Relaxed structures: Al0.375Ga0.625As0.3125P0.375Sb0.3125/Hg0.125Mg0.875S on Ge(110)

Each layer is strained to the substrate's lattice, and an alloy is one quasirandom cell.

Bulk Al0.375Ga0.625As0.3125P0.375Sb0.3125, strained in its (110) plane (6 Al, 5 As, 10 Ga, 6 P and 5 Sb atoms), relaxed in r2SCAN+rVV10:
32
Lattice="7.9903 0 0 0 11.3 0 0 0 8.1528" pbc="T T T"
Al 0.14 0.131 0.982
Sb 6.026 4.243 1.021
P 1.916 4.266 1.019
Ga 0.113 5.777 0.977
P 1.905 9.853 1.03
Sb 6.041 9.867 1.025
Ga 3.827 11.184 1.015
Ga 3.834 5.623 1.106
As 0.08 1.41 3.082
Sb 3.939 1.405 3.091
Ga 1.893 3.002 3.073
As 0.047 7.044 3.082
As 3.922 7.051 3.097
Ga 1.948 8.548 3.078
Ga 6.112 2.798 3.156
Al 6.004 8.369 3.153
Ga 3.913 5.533 5.032
Ga 0.094 0.027 5.111
P 1.934 4.257 5.094
As 6.048 4.269 5.093
Al 0.075 5.693 5.131
P 1.933 9.84 5.095
As 6.064 9.865 5.088
Ga 3.92 11.09 5.106
Al 6.16 2.77 7.02
Al 6.173 8.406 7.034
P 0.089 1.41 7.093
Sb 3.952 1.402 7.106
Ga 1.889 2.963 7.113
P 0.085 7.046 7.102
Sb 3.954 7.064 7.113
Al 1.854 8.595 7.127

A superlattice of the two layers (12 Al, 10 As, 20 Ga, 4 Hg, 28 Mg, 12 P, 32 S and 10 Sb atoms), relaxed in r2SCAN:
128
Lattice="7.9903 0 0 0 11.3 0 0 0 32.4407" pbc="T T T"
Ga 3.875 0.027 0.915
Sb 5.995 4.305 0.941
Sb 6.02 9.912 0.945
Al 0.128 0.136 1.023
Ga 0.054 5.842 1.082
Ga 3.934 5.843 1.116
P 1.966 9.982 1.055
P 1.984 4.531 1.23
As 0.07 1.58 3.044
Sb 3.963 1.57 3.007
As 0.046 7.25 3.092
As 3.95 7.262 3.103
Ga 1.976 8.753 3.097
Ga 6.111 3 3.164
Ga 1.915 3.146 3.176
Al 6.009 8.596 3.175
Ga 3.922 5.704 5.019
Ga 0.098 0.224 5.098
P 1.936 4.438 5.15
As 6.059 4.448 5.111
Al 0.076 5.883 5.137
P 1.931 10.024 5.118
As 6.074 10.061 5.122
Ga 3.921 11.27 5.056
Al 6.162 2.953 7.044
P 0.092 1.597 7.086
Sb 3.955 1.577 7.078
P 0.086 7.231 7.111
Sb 3.96 7.245 7.099
Al 6.177 8.596 7.065
Al 1.859 8.778 7.147
Ga 1.895 3.143 7.155
Al 0.137 0.308 9.11
Ga 0.11 5.96 9.137
Ga 3.83 0.066 9.159
Sb 6.028 4.415 9.214
P 1.919 4.452 9.191
P 1.906 10.036 9.196
Sb 6.043 10.042 9.226
Ga 3.839 5.806 9.252
As 0.082 1.585 11.2
Ga 1.895 3.187 11.237
As 0.052 7.224 11.238
As 3.922 7.246 11.232
Sb 3.932 1.574 11.258
Ga 1.95 8.739 11.257
Ga 6.11 2.964 11.359
Al 6.008 8.543 11.366
Ga 0.06 0.161 13.19
P 1.943 4.468 13.241
Ga 3.928 5.761 13.174
As 6.032 4.465 13.287
Al 0.05 5.896 13.298
P 1.94 10.011 13.295
As 6.047 10.014 13.333
Ga 3.933 11.28 13.296
P 7.989 1.669 15.045
Ga 1.941 2.992 15.106
Al 6.065 3.013 15.25
Sb 3.985 7.14 15.347
P 0.017 7.198 15.27
Al 1.867 8.624 15.252
Al 6.131 8.59 15.327
Sb 3.989 1.469 15.398
Hg 0 0.263 17.031
S 1.922 4.087 17.257
S 6.068 4.09 17.314
Mg 0.02 5.639 17.256
S 1.933 9.73 17.294
S 6.048 9.741 17.331
Mg 3.976 5.415 17.445
Mg 3.979 11.046 17.501
Mg 1.983 2.629 19.27
Mg 6.003 2.628 19.342
S 7.987 6.88 19.348
Mg 1.977 8.282 19.303
Mg 6.012 8.282 19.313
S 3.992 1.238 19.429
S 0 1.262 19.424
S 3.998 6.899 19.382
S 2.009 4.135 21.198
S 5.981 4.07 21.321
Mg 7.976 5.473 21.342
S 2.007 9.673 21.325
S 5.986 9.67 21.322
Mg 0.001 11.061 21.331
Mg 4.008 5.498 21.373
Mg 3.997 11.093 21.39
S 7.922 1.212 23.286
Hg 2.014 2.694 23.311
Mg 5.984 2.675 23.333
Mg 1.996 8.268 23.334
Mg 5.988 8.26 23.319
S 4.073 1.171 23.384
S -0.001 6.86 23.354
S 3.989 6.857 23.382
S 5.992 4.062 25.341
S 5.901 9.607 25.34
S 1.994 4.108 25.447
Mg 4.004 5.484 25.405
Mg 7.977 5.486 25.383
S 2.065 9.611 25.372
Mg 3.985 11.104 25.389
Hg 7.976 11.104 25.427
Mg 5.972 2.667 27.34
S 3.998 1.225 27.366
Mg 2.008 2.633 27.394
S 4.003 6.863 27.428
S 7.974 6.869 27.402
Mg 1.994 8.249 27.397
Mg 5.987 8.274 27.359
S 7.975 1.285 27.506
S 1.998 4.082 29.336
S 5.985 4.065 29.34
S 5.992 9.716 29.315
Mg 3.97 11.097 29.348
Mg 0.013 5.447 29.404
Mg 3.974 5.455 29.429
S 1.991 9.69 29.369
Mg 0.018 11.1 29.449
S 3.931 1.236 31.329
Mg 5.986 2.556 31.261
Mg 5.992 8.233 31.253
S 0.069 6.925 31.397
S 3.92 6.927 31.426
S 0.064 1.257 31.45
Mg 1.988 8.452 31.475
Hg 2.054 3.051 31.74
